Relaxed crystal structures

SbBO3 (P213), relaxed in r2SCAN:
{"group": "P2_13", "cell": {"a": 7.86}, "sites": [["B", "4a", 0.0866, 0.0866, 0.0866], ["Sb", "4a", 0.6906, 0.6906, 0.6906], ["O", "12b", -0.0068, 0.2267, 0.0409]]}

BAsO3 (Fdd2), relaxed in r2SCAN:
{"group": "Fdd2", "cell": {"a": 17.287, "b": 16.745, "c": 4.849}, "sites": [["As", "16b", 0.088, 0.9583, 0.0124], ["B", "16b", 0.0434, 0.1052, 0.2721], ["O", "16b", 0.0989, 0.0546, 0.1689], ["O", "16b", 0.9659, 0.0891, 0.283], ["O", "16b", 0.069, 0.1773, 0.3737]]}

YInO3 (P63/mmc), relaxed in r2SCAN:
{"group": "P6_3/mmc", "cell": {"a": 3.639, "c": 12.33}, "sites": [["Y", "2a", 0, 0, 0], ["In", "2c", "1/3", "2/3", 0.25], ["O", "2b", 0, 0, 0.25], ["O", "4f", "1/3", "2/3", 0.0789]]}
